Relaxed crystal structures

LiFe3As2 (P4mm), relaxed in PBE:
{"group": "P4mm", "cell": {"a": 3.722, "c": 5.911}, "sites": [["Fe", "2c", 0.5, 0, 0], ["Fe", "1b", 0.5, 0.5, 0.3004], ["Li", "1a", 0, 0, 0.6703], ["As", "1a", 0, 0, 0.2537], ["As", "1b", 0.5, 0.5, 0.7382]]}
